Relaxed point defects in Ba3TiZr2O9 (P-3m1)

Each is one defect in a periodic cell, named by the atoms that it adds and removes. Nearby atoms may have rearranged, and its site needn't be the most stable one. Unless it was free, the lattice is the bulk crystal's, which may come from another functional.

Zr in place of one O atom (Ba18O53Ti6Zr13, charge +3, atomic moments summing to 0.8 μB), loosely relaxed in r2SCAN:
90
Lattice="8.7617 5.0586 0 0 10.1171 0 0 0 14.3209" pbc="T T T"
O 1.431 7.653 0.016
O 3.03 10.115 0.065
O 7.132 7.653 0.299
Zr 0.141 3.411 1.12
Zr 5.867 13.339 1.133
Zr 2.886 8.396 1.174
Ba 5.291 6.121 2.054
Ba 2.87 1.719 2.404
O 4.239 4.016 2.403
O 2.819 6.691 2.423
Ba 0.035 6.793 2.411
O 5.85 11.678 2.352
O 7.344 14.328 2.39
O 1.475 4.242 2.466
O 8.621 6.853 2.488
O 4.977 8.934 2.451
O 1.46 9.397 2.455
Zr 6.756 7.983 3.117
Ti 8.742 5.107 3.579
Ti 2.818 5.043 3.664
Ti 5.851 10.399 3.71
O 7.232 6.11 4.525
O 1.345 0.913 4.743
O 1.472 5.904 4.728
O 4.3 5.915 4.689
O 4.293 10.884 4.683
O 7.247 11.153 4.72
O 2.911 3.476 4.784
Ba 5.822 3.483 4.767
Ba 2.925 8.442 4.756
O 8.724 13.682 4.756
O 6.07 8.642 4.914
Ba 0.227 3.459 4.991
Zr 0.003 6.836 5.983
Zr 5.833 6.765 5.971
Zr 2.928 11.799 5.978
O 5.867 5.068 7.116
O 1.506 7.624 7.134
O 4.392 7.633 7.141
O 4.438 12.639 7.127
Ba 0.019 0.038 7.213
O 1.503 2.581 7.204
Ba 2.941 5.094 7.211
O 7.353 7.54 7.187
O 2.919 10.145 7.188
Ba 5.864 10.141 7.235
O 8.758 10.159 7.161
O 7.348 12.7 7.212
Zr 0.002 3.39 8.43
Zr 5.855 3.389 8.407
Zr 2.938 8.456 8.413
O 0.042 1.661 9.627
Ba 2.935 1.7 9.567
O 4.325 4.25 9.567
O 1.508 4.279 9.618
O 7.333 4.298 9.62
O 2.937 6.699 9.59
Ba 0.018 6.771 9.565
Ba 5.865 6.759 9.576
O 1.406 9.304 9.589
O 4.451 9.303 9.601
O 7.258 9.303 9.593
O 5.86 11.761 9.595
Ti 2.941 5.066 10.703
Ti 0.026 10.129 10.74
Ti 5.863 10.133 10.726
Ba 0.03 3.376 11.86
O 2.928 3.41 11.88
Ba 5.853 3.381 11.879
O 1.553 5.892 11.903
O 4.389 5.876 11.855
O 7.418 5.944 11.945
Ba 2.943 8.413 11.887
O 5.88 8.484 11.913
O 1.455 10.886 11.887
O 4.459 10.912 11.874
O 7.294 10.924 11.858
O 8.755 13.552 11.884
Zr 0.01 6.756 13.02
Zr 2.96 11.751 13.032
Zr 5.859 6.749 13.051
Ba 2.898 5.005 14.144
O 5.851 4.943 14.195
O 1.452 2.437 14.299
O 0.017 5.069 14.309
Ba 8.741 5.052 14.314
O 4.279 7.473 14.267
Ba 5.849 10.066 14.257
O 4.379 12.614 14.27
O 7.315 12.565 14.294

Zr in place of one O atom (Ba18O53Ti6Zr13, charge +5, atomic moments summing to 0.5 μB), loosely relaxed in r2SCAN:
90
Lattice="8.7617 5.0586 0 0 10.1171 0 0 0 14.3209" pbc="T T T"
Ba 2.975 5.119 0.045
Ba 5.897 10.109 0.001
O 5.894 5.068 0.065
O 0.131 5.165 0.064
O 7.413 12.679 0.113
O 1.556 2.577 0.224
Ba 8.596 5.157 0.364
Zr 0.027 3.447 1.323
Zr 2.955 8.396 1.297
Zr 5.871 13.466 1.32
O 2.869 6.736 2.33
O 4.382 9.382 2.323
O 4.298 4.252 2.411
O 1.41 9.329 2.351
O 7.221 9.339 2.42
Ba 2.922 1.707 2.513
O 1.478 4.302 2.53
O 7.317 4.263 2.523
O 8.729 6.745 2.513
Ba 5.838 6.767 2.45
O 5.828 11.774 2.493
Ba 8.751 11.822 2.482
Ti 2.925 4.997 3.634
Ti 5.872 10.145 3.605
Ti 8.756 5.082 3.659
O 2.943 3.431 4.736
O 4.346 5.9 4.686
Ba 2.923 8.427 4.74
O 0.027 8.5 4.746
O 5.825 8.478 4.692
O 1.43 10.909 4.734
O 7.27 10.927 4.725
O 1.556 5.924 4.774
O 7.371 5.878 4.782
Ba 8.76 8.444 4.768
O 4.424 10.896 4.76
Ba 5.844 13.485 4.779
Zr 5.827 6.743 5.898
Zr 0.024 6.755 5.942
Zr 2.929 11.764 5.936
O 1.455 2.525 7.122
Ba 2.942 5.045 7.122
Ba 8.736 5.054 7.074
O 4.335 7.615 7.134
Ba 5.86 10.099 7.097
O 5.809 5.048 7.172
O 0.038 5.075 7.172
O 7.263 7.617 7.181
O 4.361 12.6 7.179
O 7.267 12.593 7.16
O 1.386 7.673 7.282
O 2.857 10.134 7.26
Zr 0.055 3.375 8.295
Zr 5.805 13.413 8.343
Zr 2.953 8.415 8.362
Ba 5.862 6.679 9.399
O 0.006 1.606 9.518
O 2.97 6.583 9.498
O 7.399 14.318 9.495
O 1.537 4.169 9.596
O 4.346 4.181 9.596
Ba 0.06 6.76 9.578
O 4.552 9.239 9.584
O 7.353 9.358 9.592
Ba 2.944 11.74 9.586
O 5.784 11.737 9.71
O 1.605 9.353 10.163
Ti 2.931 4.924 10.638
Ti 8.495 5.182 10.578
Ti 6.008 10.015 10.607
Ba 3.588 7.8 11.625
O 7.206 5.879 11.724
O 2.907 3.372 11.852
O 4.46 5.634 11.939
O 1.521 5.91 11.865
O 6.005 8.516 11.88
Ba 8.755 8.551 11.933
O 7.23 11.005 11.95
Ba 5.878 13.505 11.935
O 8.647 13.68 11.97
O 1.013 1.131 12.178
O 3.657 10.438 12.232
Zr 1.709 9.487 12.379
Zr 8.752 11.807 13.094
Zr 2.906 1.946 13.209
Zr 5.975 6.698 13.192
O 1.642 8.045 13.92
O 4.434 7.643 14.27
O 7.404 7.607 14.31
O 4.481 12.547 14.319

Zr in place of one Ba atom (Ba17O54Ti6Zr13, charge +2), loosely relaxed in r2SCAN:
90
Lattice="8.7617 5.0586 0 0 10.1171 0 0 0 14.3209" pbc="T T T"
Ba 2.918 5.051 0.024
O 7.555 7.06 0.006
O 4.439 7.687 0.008
Ba 5.864 10.144 0.018
O 7.262 12.564 0.04
O 1.507 7.324 0.119
O 4.343 12.504 0.122
Zr 0.001 3.338 1.25
Zr 5.892 3.413 1.243
Zr 2.832 8.456 1.225
O 1.496 4.21 2.341
O 7.209 9.214 2.332
Ba 2.902 1.691 2.424
Ba 5.829 6.739 2.401
O 4.361 9.382 2.359
Ba 8.757 11.798 2.424
O 0.053 1.64 2.537
O 4.324 4.225 2.45
O 7.32 4.267 2.457
O 2.962 6.703 2.46
O 1.404 9.252 2.499
O 5.876 11.744 2.478
Ti 8.757 5.066 3.508
Ti 2.956 5.074 3.574
Ti 5.799 10.14 3.56
O 2.886 3.399 4.708
O 4.327 5.826 4.748
O 1.499 5.851 4.708
Ba 2.909 8.425 4.732
O 5.79 8.448 4.677
Ba 8.755 8.435 4.731
O 4.429 10.913 4.729
O 7.259 10.861 4.723
Ba 5.847 13.485 4.744
O 8.72 13.507 4.74
O 7.34 5.868 4.751
O 1.424 10.887 4.779
Zr 2.903 1.686 5.903
Zr 5.856 6.749 5.899
Zr 8.76 11.808 5.891
Ba 2.927 5.063 7.118
O 7.297 7.627 7.143
Ba 5.844 10.12 7.12
Ba 8.756 15.161 7.051
O 1.464 2.516 7.181
O 4.377 2.553 7.166
O 0.036 5.071 7.196
O 5.884 5.079 7.219
O 1.459 7.61 7.168
O 4.385 7.586 7.181
O 2.938 10.142 7.224
O 7.3 12.624 7.19
Zr 0.007 3.387 8.338
Zr 5.821 3.364 8.363
Zr 2.946 8.436 8.361
Ba 2.944 1.707 9.544
Ba 0.012 6.724 9.511
Ba 5.83 6.776 9.542
O 1.529 4.208 9.624
O 4.348 4.238 9.621
O 8.711 6.64 9.569
O 2.92 6.665 9.578
O 4.446 9.255 9.647
O 7.268 9.314 9.603
O 5.793 11.728 9.604
O 1.417 9.274 9.707
O 7.37 14.283 9.722
Ti 8.755 5.075 10.583
Ti 2.934 5.103 10.698
Ti 5.879 10.135 10.709
Ba 0.023 3.541 11.841
O 4.397 5.93 11.849
O 7.284 11.057 11.833
O 1.311 1.011 11.92
Ba 5.87 3.404 11.928
O 1.513 5.945 11.861
Ba 2.962 8.417 11.907
O 4.41 10.883 11.936
O 2.972 3.451 11.964
O 7.482 5.852 12.034
O 5.978 8.495 11.964
O 0.139 8.778 12.332
Zr 5.816 6.749 13.105
Zr 3.036 11.867 13.069
Zr 0.018 6.799 13.151
Zr 0.224 0.512 13.566
O 1.336 2.315 14.234
O 2.358 10.025 14.155
O 8.661 9.994 14.228
O 5.674 4.982 14.269

Ti in place of one O atom (Ba18O53Ti7Zr12, charge +2), loosely relaxed in r2SCAN:
90
Lattice="8.7617 5.0586 0 0 10.1171 0 0 0 14.3209" pbc="T T T"
Ba 2.964 5.073 0
Ba 0.011 10.054 0.001
O 2.904 10.157 0.011
O 5.847 5.111 0.09
O 1.386 7.592 0.079
O 8.441 10.189 0.216
O 6.913 7.953 0.413
Zr 2.942 8.411 1.201
Zr 5.868 13.457 1.194
Zr 0.115 3.305 1.268
Ti 6.318 9.601 1.658
O 6.078 11.451 2.201
O 0.009 1.595 2.395
O 1.527 4.187 2.412
O 2.974 6.636 2.411
O 4.623 9.07 2.426
Ba 2.975 11.762 2.411
O 7.381 14.238 2.427
O 4.389 4.11 2.495
Ba 5.851 6.514 2.503
Ba 0.105 6.765 2.452
O 1.507 9.3 2.491
Ti 2.951 5.038 3.633
Ti 0.054 10.075 3.633
Ti 5.878 10.077 3.937
O 4.325 11.003 4.625
O 1.385 0.827 4.745
O 7.351 5.831 4.717
O 1.528 5.861 4.709
Ba 0.055 3.326 4.791
O 2.896 3.434 4.754
O 4.342 5.844 4.75
Ba 2.941 8.384 4.769
O 0.048 8.482 4.751
O 7.281 10.973 4.827
Ba 5.879 13.49 4.798
O 5.896 8.46 4.875
Zr 2.934 11.798 5.94
Zr 0.047 6.738 5.974
Zr 5.874 6.699 5.989
O 2.956 10.085 7.129
O 4.42 12.627 7.142
O 1.489 2.513 7.193
O 0.039 5.033 7.16
Ba 2.942 5.045 7.192
O 5.872 5.017 7.164
O 4.405 7.531 7.205
O 7.351 7.53 7.181
O 1.516 7.558 7.164
Ba 0.024 10.103 7.194
Ba 5.867 10.11 7.202
O 7.367 12.664 7.209
Zr 0.034 3.351 8.385
Zr 2.933 8.417 8.389
Zr 5.86 13.488 8.397
Ba 2.917 1.693 9.541
O 4.451 9.294 9.55
O 7.235 9.301 9.524
O 5.856 11.734 9.542
O 4.324 4.248 9.592
O 1.495 4.269 9.63
Ba 5.85 6.727 9.599
O 8.751 6.705 9.639
Ba 0.03 6.765 9.581
O 1.404 9.315 9.577
O 7.318 4.27 9.655
O 2.91 6.709 9.652
Ti 5.864 10.111 10.552
Ti 2.927 5.06 10.744
Ti 0.02 10.121 10.752
O 4.316 11.006 11.72
O 5.862 8.495 11.844
O 7.301 10.948 11.772
O 2.912 3.453 11.88
Ba 5.849 3.476 11.875
O 4.397 5.882 11.917
Ba 2.888 8.413 11.883
O 0.035 8.472 11.896
Ba 8.742 8.462 11.851
O 1.411 10.914 11.865
O 1.517 5.848 11.986
O 7.392 5.941 12.028
Zr 2.846 1.725 13.024
Zr 5.828 6.805 13.137
Zr 8.754 11.794 13.106
Ba 5.676 10.38 13.643
O 1.278 2.561 14.133
O 7.209 12.725 14.146
O 4.228 7.582 14.189
O 4.306 2.565 14.311

Ti in place of one O atom (Ba18O53Ti7Zr12, charge +4), loosely relaxed in r2SCAN:
90
Lattice="8.7617 5.0586 0 0 10.1171 0 0 0 14.3209" pbc="T T T"
O 2.942 10.164 0.048
O 8.759 10.165 0.038
O 5.876 5.151 0.116
O 4.534 7.83 0.223
O 7.028 8.012 0.371
Zr 5.858 3.443 1.136
Zr 0.141 3.328 1.202
Zr 2.816 8.388 1.245
Ti 5.777 9.087 1.494
O 6.031 10.893 2.053
O 2.881 6.575 2.379
Ba 0.001 6.747 2.39
O 8.719 6.655 2.39
Ba 2.941 11.766 2.408
O 4.349 4.069 2.463
O 1.408 4.198 2.5
O 1.403 9.267 2.457
O 7.303 14.194 2.486
Ba 5.85 6.425 2.588
O 4.378 9.002 2.673
Ti 2.895 5.041 3.635
Ti 0.032 10.085 3.648
Ti 5.853 10.067 3.916
O 7.311 10.929 4.631
O 2.891 3.412 4.749
O 4.333 5.844 4.734
O 1.524 5.866 4.733
O 1.414 10.919 4.704
O 4.43 11.01 4.664
Ba 0.046 3.302 4.805
Ba 5.848 3.392 4.819
O 7.359 5.844 4.751
Ba 2.886 8.365 4.821
O 0.026 8.477 4.755
O 5.915 8.499 4.891
Zr 2.921 1.695 5.964
Zr 0.031 6.742 5.968
Zr 5.849 6.71 6.012
O 2.951 10.088 7.126
O 8.749 10.083 7.129
O 1.45 2.5 7.164
O 4.376 2.531 7.177
O 5.849 5.02 7.153
Ba 2.928 5.05 7.179
O 4.378 7.544 7.188
O 7.312 7.527 7.217
O 1.465 7.562 7.187
Ba 0.018 10.1 7.193
Ba 5.852 10.116 7.225
O 7.298 12.624 7.151
Zr 0.009 3.352 8.377
Zr 5.856 3.387 8.401
Zr 2.931 8.415 8.388
Ba 2.928 1.712 9.546
Ba 0.026 6.782 9.544
O 7.25 9.317 9.545
O 5.853 11.746 9.544
O 0.005 1.667 9.643
O 1.525 4.277 9.601
O 4.364 4.282 9.633
O 7.344 4.284 9.631
O 2.953 6.723 9.639
Ba 5.855 6.74 9.607
O 1.429 9.343 9.604
O 4.465 9.31 9.551
Ti 5.864 10.133 10.553
Ti 2.89 5.058 10.71
Ti 0.062 10.132 10.731
O 7.356 11.021 11.73
O 4.369 11.018 11.75
O 1.426 0.84 11.88
Ba 0.025 3.41 11.857
O 2.919 3.482 11.898
Ba 5.865 3.525 11.857
O 1.545 5.9 11.883
O 0.044 8.539 11.887
Ba 2.948 8.459 11.894
O 5.88 8.543 11.879
O 4.379 5.984 12.033
O 7.376 5.995 12.058
Zr 2.911 1.695 13.03
Zr 0.066 6.767 13.025
Zr 5.837 6.855 13.101
Ba 5.886 10.516 13.655
O 1.384 2.524 14.248
O 7.323 12.712 14.25
O 4.381 2.568 14.282
Ba 2.939 5.067 14.297
O 1.515 7.597 14.266
Ba 0.034 10.089 14.297

Ti in place of one O atom (Ba18O53Ti7Zr12, charge +6), loosely relaxed in r2SCAN:
90
Lattice="8.7617 5.0586 0 0 10.1171 0 0 0 14.3209" pbc="T T T"
O 1.471 2.242 0.024
Ba 2.997 5.004 0.04
Ba 5.938 10.103 0.034
O 0.157 5.136 0.096
O 5.79 5.085 0.098
O 7.304 7.651 0.052
O 4.385 12.52 0.071
Ba 8.425 5.281 0.733
Zr 0.023 3.416 1.334
Zr 2.899 8.384 1.347
Zr 5.826 13.462 1.309
O 2.843 6.704 2.296
O 4.354 9.363 2.27
O 1.548 4.223 2.441
O 1.416 9.337 2.436
O 7.28 9.333 2.443
O 5.881 11.731 2.422
Ba 2.924 1.712 2.502
O 4.321 4.215 2.453
Ba 5.774 6.793 2.497
Ba 8.733 11.81 2.497
O 7.261 4.208 2.606
O 8.734 6.796 2.612
Ti 2.913 4.991 3.645
Ti 5.874 10.162 3.632
Ti 8.759 5.063 3.784
O 1.5 5.881 4.694
O 4.314 5.909 4.694
O 5.807 8.492 4.694
O 4.421 10.937 4.694
O 7.238 10.946 4.729
O 2.91 3.438 4.752
Ba 5.823 3.371 4.788
O 7.36 5.864 4.793
Ba 2.935 8.423 4.756
Ba 8.742 8.446 4.796
O 0.025 8.502 4.781
O 1.407 10.918 4.787
Zr 0.022 6.736 5.948
Zr 5.833 6.747 5.937
Zr 2.931 11.784 5.957
Ba 2.931 5.048 7.142
O 5.812 5.036 7.147
Ba 8.744 5.059 7.056
O 1.503 7.552 7.145
O 2.975 10.085 7.125
Ba 5.864 10.108 7.14
O 1.484 2.489 7.227
O 0.034 5.052 7.155
O 4.405 7.575 7.18
O 7.31 7.58 7.181
O 4.387 12.596 7.181
O 7.331 12.632 7.207
Zr 0.014 3.409 8.345
Zr 2.945 8.421 8.31
Zr 5.806 13.456 8.34
O 1.359 9.377 9.398
Ba 0.013 6.661 9.494
Ba 5.809 6.773 9.501
Ba 2.983 11.806 9.523
O 4.317 4.218 9.597
O 7.273 4.343 9.562
O 2.933 6.678 9.609
O 4.451 9.324 9.604
O 7.27 9.334 9.6
O 1.511 4.248 9.663
O 8.722 6.764 9.675
O 5.857 11.763 9.692
Ti 8.729 5.076 10.293
Ti 2.953 5.074 10.669
Ti 5.869 10.084 10.686
O 0.135 8.334 11.598
Ba 3.197 8.271 11.767
O 5.978 8.371 11.847
Ba 0.01 3.362 11.934
O 2.959 3.358 11.91
O 4.502 5.805 11.863
O 1.648 10.658 11.853
O 7.369 10.899 11.947
Ba 5.875 13.47 11.912
O 1.646 5.887 12.023
O 4.473 10.808 12.048
O 7.759 5.583 12.217
Ti 0.509 9.613 12.754
Zr 3.031 1.809 13.034
Zr 0.008 6.612 13.073
Zr 5.829 6.757 13.17
O 1.479 8.526 13.969
O 4.297 7.671 14.215
O 7.451 12.806 14.269

Ti in place of one O atom (Ba18O53Ti7Zr12, charge +3, atomic moments summing to 0.9 μB), loosely relaxed in r2SCAN:
90
Lattice="8.7617 5.0586 0 0 10.1171 0 0 0 14.3209" pbc="T T T"
Ba 2.964 5.069 0
Ba 0.011 10.05 0.004
O 2.915 10.159 0.02
O 5.854 5.115 0.093
O 1.388 7.594 0.072
O 8.46 10.178 0.212
O 6.909 7.973 0.456
Zr 0.147 3.295 1.242
Zr 2.929 8.399 1.197
Zr 5.87 13.468 1.187
Ti 6.317 9.547 1.633
O 6.065 11.391 2.164
O 1.507 4.189 2.422
O 2.967 6.632 2.414
O 8.758 6.657 2.395
Ba 0.105 6.781 2.448
O 4.646 9.067 2.408
Ba 2.97 11.763 2.404
O 7.373 14.224 2.437
O 4.382 4.103 2.493
Ba 5.835 6.484 2.513
O 1.504 9.301 2.492
Ti 2.948 5.036 3.637
Ti 0.057 10.076 3.634
Ti 5.873 10.096 3.978
O 4.342 10.996 4.625
O 1.394 0.825 4.736
O 7.349 5.841 4.72
O 1.518 5.86 4.707
Ba 0.062 3.316 4.793
O 2.899 3.429 4.751
O 4.335 5.849 4.752
Ba 2.934 8.381 4.77
O 0.041 8.484 4.755
O 7.278 10.975 4.785
Ba 5.878 13.505 4.801
O 5.884 8.487 4.875
Zr 2.924 1.689 5.957
Zr 0.06 6.746 5.989
Zr 5.874 6.693 6.005
O 0.025 5.033 7.149
O 2.96 10.088 7.129
O 4.419 12.623 7.142
O 1.481 2.517 7.186
Ba 2.944 5.045 7.19
O 5.869 5.016 7.161
O 4.408 7.54 7.203
O 7.344 7.538 7.178
O 1.517 7.562 7.161
Ba 0.025 10.104 7.193
Ba 5.861 10.113 7.233
O 7.356 12.652 7.198
Zr 0.029 3.353 8.387
Zr 2.936 8.42 8.394
Zr 5.861 13.489 8.402
Ba 2.918 1.695 9.545
O 7.232 9.303 9.526
O 5.856 11.731 9.547
O 4.323 4.247 9.591
O 1.494 4.273 9.623
O 7.323 4.271 9.649
O 2.914 6.709 9.648
Ba 5.853 6.726 9.603
O 8.753 6.708 9.634
Ba 0.029 6.769 9.585
O 1.408 9.321 9.577
O 4.457 9.296 9.557
Ti 5.867 10.11 10.558
Ti 2.918 5.057 10.738
Ti 0.023 10.124 10.754
O 4.319 11.007 11.727
Ba 8.74 8.463 11.842
O 7.311 10.95 11.771
O 2.906 3.455 11.878
Ba 5.849 3.472 11.878
O 4.398 5.881 11.916
Ba 2.893 8.423 11.889
O 0.038 8.48 11.892
O 5.869 8.496 11.856
O 1.41 10.923 11.866
O 1.521 5.852 11.981
O 7.39 5.945 12.03
Zr 2.859 1.719 13.012
Zr 5.805 6.797 13.115
Zr 8.76 11.802 13.091
Ba 5.679 10.412 13.64
O 1.294 2.547 14.147
O 4.234 7.582 14.198
O 7.216 12.719 14.156
O 4.305 2.57 14.312

Ti in place of one O atom (Ba18O53Ti7Zr12, charge +5, atomic moments summing to 0.9 μB), loosely relaxed in r2SCAN:
90
Lattice="8.7617 5.0586 0 0 10.1171 0 0 0 14.3209" pbc="T T T"
O 5.833 5.182 0.034
O 4.375 2.534 0.057
O 4.506 7.763 0.143
O 7.294 12.662 0.05
O 7.155 7.753 0.156
Zr 5.833 3.561 1.089
Zr 0.117 3.425 1.237
Zr 2.787 8.485 1.238
Ti 5.826 8.548 1.289
O 7.138 9.451 2.348
Ba 2.857 1.725 2.398
O 2.972 6.716 2.446
Ba 0.051 6.787 2.4
O 4.513 9.418 2.371
O 4.359 4.096 2.481
O 1.487 4.271 2.459
O 8.693 6.722 2.45
O 1.411 9.333 2.455
O 7.292 14.199 2.486
Ba 5.84 6.248 2.778
Ti 2.87 5.056 3.666
Ti 0.044 10.116 3.677
Ti 5.837 10.005 3.859
O 4.46 11.005 4.603
O 7.213 11.002 4.608
O 2.874 3.429 4.733
O 1.493 5.871 4.719
O 0.035 8.489 4.735
O 1.418 10.928 4.716
Ba 0.032 3.335 4.803
O 4.307 5.846 4.808
O 7.366 5.843 4.811
Ba 2.883 8.391 4.799
O 5.841 8.476 4.775
Ba 5.837 3.378 4.867
Zr 2.91 1.712 5.975
Zr 0.005 6.768 5.973
Zr 5.837 6.702 6.075
O 2.947 10.114 7.12
O 8.726 10.114 7.122
Ba 0.011 0.008 7.205
O 1.448 2.533 7.154
O 4.381 2.543 7.153
Ba 2.901 5.067 7.202
O 5.836 5.058 7.207
O 1.46 7.595 7.155
O 4.38 7.605 7.182
O 7.291 7.605 7.186
Ba 5.838 10.141 7.243
O 7.289 12.658 7.15
Zr 0 3.386 8.4
Zr 5.838 3.388 8.423
Zr 2.913 8.447 8.4
Ba 2.908 1.729 9.565
O 1.5 4.286 9.608
O 4.335 4.276 9.628
O 7.338 4.275 9.626
O 2.93 6.727 9.606
O 8.746 6.727 9.607
Ba 0.006 6.789 9.562
Ba 5.836 6.768 9.569
O 1.413 9.347 9.609
O 4.439 9.336 9.574
O 7.234 9.338 9.573
O 5.835 11.763 9.559
Ti 5.839 10.155 10.607
Ti 0.026 0.036 10.72
Ti 2.888 5.096 10.717
Ba 5.837 3.468 11.835
O 4.372 11.039 11.801
O 7.3 11.041 11.796
O 1.395 0.885 11.882
Ba 0.007 3.447 11.884
O 2.907 3.511 11.927
O 1.517 5.945 11.879
O 4.332 5.969 11.94
O 7.343 5.969 11.941
Ba 2.908 8.505 11.887
O 0.003 8.571 11.924
O 5.839 8.575 11.895
Zr 2.873 1.739 13.033
Zr 0.038 6.796 13.032
Zr 5.836 6.819 12.958
Ba 5.841 10.566 13.794
Ba 0.001 0.061 14.302
O 1.413 2.559 14.313
O 0.011 5.097 14.307
Ba 2.905 5.119 14.301
O 1.493 7.616 14.313
O 2.895 10.158 14.315

Ti in place of one Ba atom (Ba17O54Ti7Zr12, charge +2), loosely relaxed in r2SCAN:
90
Lattice="8.7617 5.0586 0 0 10.1171 0 0 0 14.3209" pbc="T T T"
Ba 2.932 5.097 0.034
Ba 5.884 10.108 0.034
O 4.254 2.456 0.177
O 1.427 7.363 0.17
O 7.087 7.674 0.172
Zr 2.823 8.437 1.221
Zr 8.709 8.354 1.229
Zr 5.907 3.417 1.251
O 1.545 4.18 2.314
O 4.396 9.355 2.318
Ba 2.898 1.683 2.446
Ba 5.808 6.759 2.423
Ba 8.755 11.775 2.427
O 4.357 4.257 2.476
O 2.949 6.713 2.456
O 8.761 6.712 2.522
O 1.435 9.296 2.518
O 7.299 9.314 2.457
O 5.858 11.757 2.473
O 7.333 14.345 2.473
Ti 8.756 5.06 3.492
Ti 2.939 5.045 3.557
Ti 5.833 10.148 3.558
O 2.892 3.405 4.715
O 1.469 5.834 4.689
O 7.32 5.854 4.741
Ba 2.919 8.42 4.729
Ba 8.755 8.435 4.731
O 5.796 8.461 4.687
O 4.4 10.908 4.709
Ba 5.839 13.486 4.746
O 8.738 13.52 4.744
O 4.302 5.849 4.772
O 1.402 10.926 4.778
O 7.215 10.914 4.774
Zr 5.856 6.744 5.895
Zr 0.005 6.755 5.893
Zr 2.908 11.794 5.902
Ba 0 10.109 7.023
Ba 2.934 5.059 7.119
O 1.497 7.576 7.14
O 7.323 7.602 7.141
Ba 5.846 10.115 7.118
O 1.488 2.52 7.211
O 0.028 5.069 7.197
O 5.88 5.077 7.228
O 4.418 7.599 7.2
O 2.927 10.133 7.204
O 4.407 12.648 7.155
O 7.347 12.66 7.234
Zr 0.02 3.392 8.343
Zr 2.96 8.429 8.337
Zr 5.819 13.474 8.368
Ba 0.025 6.695 9.53
Ba 5.819 6.783 9.53
Ba 2.975 11.83 9.536
O 1.5 4.21 9.642
O 4.316 4.203 9.617
O 8.69 6.647 9.613
O 2.926 6.666 9.58
O 1.349 9.243 9.606
O 4.401 9.306 9.646
O 7.239 9.306 9.582
O 5.811 11.739 9.614
O 7.307 14.329 9.797
Ti 0.012 10.105 10.519
Ti 2.957 5.11 10.719
Ti 5.904 10.119 10.713
O 4.435 5.871 11.821
O 1.484 10.97 11.791
O 7.312 11.016 11.82
Ba 0.006 3.491 11.869
O 1.542 5.953 11.884
Ba 3.027 8.377 11.876
O 5.924 8.465 11.886
O 2.922 3.434 11.999
Ba 5.875 3.395 11.958
O 4.451 10.943 11.994
O 7.699 5.924 12.309
O 0.214 8.758 12.284
Zr 3.063 11.874 13.093
Zr 0.028 6.748 13.172
Zr 5.856 6.771 13.174
Ti 0.53 0.32 13.261
O 1.054 2.078 14.078
O 2.369 9.988 14.078
O 4.286 7.629 14.239
O 8.757 10.01 14.238
O 5.699 5.023 14.303
O 7.202 12.545 14.303

Ti in place of one Ba atom (Ba17O54Ti7Zr12, charge +1, atomic moments summing to 0.9 μB), loosely relaxed in r2SCAN:
90
Lattice="8.7617 5.0586 0 0 10.1171 0 0 0 14.3209" pbc="T T T"
Ba 2.926 5.09 0.028
Ba 5.876 10.104 0.028
O 1.42 7.38 0.159
O 7.1 7.659 0.163
O 4.254 12.57 0.155
Zr 8.73 8.334 1.208
Zr 2.821 8.45 1.209
Zr 5.902 13.523 1.248
O 1.54 4.181 2.323
O 4.394 9.356 2.323
Ba 5.8 6.758 2.419
Ba 8.754 11.761 2.422
Ba 2.893 1.67 2.451
O 4.351 4.25 2.473
O 2.938 6.703 2.458
O 8.755 6.707 2.523
O 1.427 9.288 2.522
O 7.277 9.31 2.462
O 5.856 11.756 2.471
O 7.329 14.343 2.47
Ti 8.752 15.169 3.506
Ti 2.936 5.05 3.553
Ti 5.844 10.13 3.553
O 2.892 3.409 4.717
O 1.468 5.837 4.695
O 7.316 5.855 4.742
Ba 2.922 8.423 4.72
Ba 8.759 8.431 4.724
O 5.792 8.462 4.694
O 4.401 10.91 4.716
O 8.734 13.52 4.746
O 4.302 5.85 4.773
O 1.398 10.923 4.782
O 7.217 10.915 4.775
Ba 5.838 13.483 4.755
Zr 5.855 6.74 5.902
Zr 0.006 6.752 5.9
Zr 2.914 11.795 5.899
Ba 2.936 5.054 7.134
O 1.501 7.581 7.135
O 7.324 7.615 7.134
Ba 5.849 10.122 7.132
Ba 8.76 15.173 7.066
O 1.486 2.528 7.202
O 0.03 5.075 7.197
O 5.877 5.078 7.226
O 4.417 7.601 7.196
O 2.932 10.13 7.199
O 4.41 12.654 7.153
O 7.347 12.662 7.232
Zr 0.02 3.39 8.355
Zr 2.954 8.429 8.353
Zr 5.835 13.482 8.386
Ba 5.833 6.776 9.544
Ba 2.973 11.829 9.545
O 1.508 4.219 9.64
O 4.321 4.217 9.613
Ba 0.028 6.713 9.554
O 2.928 6.671 9.583
O 8.7 6.666 9.596
O 1.365 9.252 9.589
O 4.412 9.31 9.641
O 7.243 9.309 9.584
O 5.819 11.745 9.611
O 7.323 14.342 9.767
Ti 0.045 10.13 10.598
Ti 2.955 5.094 10.725
Ti 5.892 10.122 10.723
O 4.431 5.879 11.824
O 1.508 10.986 11.76
O 7.309 11.005 11.825
Ba 0.017 3.472 11.88
O 1.545 5.937 11.894
Ba 3.013 8.39 11.877
O 5.915 8.476 11.891
O 2.946 3.447 11.979
O 4.463 10.943 11.98
Ba 5.879 13.506 11.951
O 7.619 5.935 12.232
O 0.187 8.682 12.212
Zr 3.008 11.852 13.08
Zr 0.021 6.742 13.159
Zr 5.85 6.761 13.165
Ti 0.451 0.26 13.274
O 1.121 2.184 14.109
O 2.446 9.992 14.103
O 5.707 5.02 14.307
O 4.286 7.619 14.252
O 8.741 10.022 14.256
O 7.207 12.552 14.305
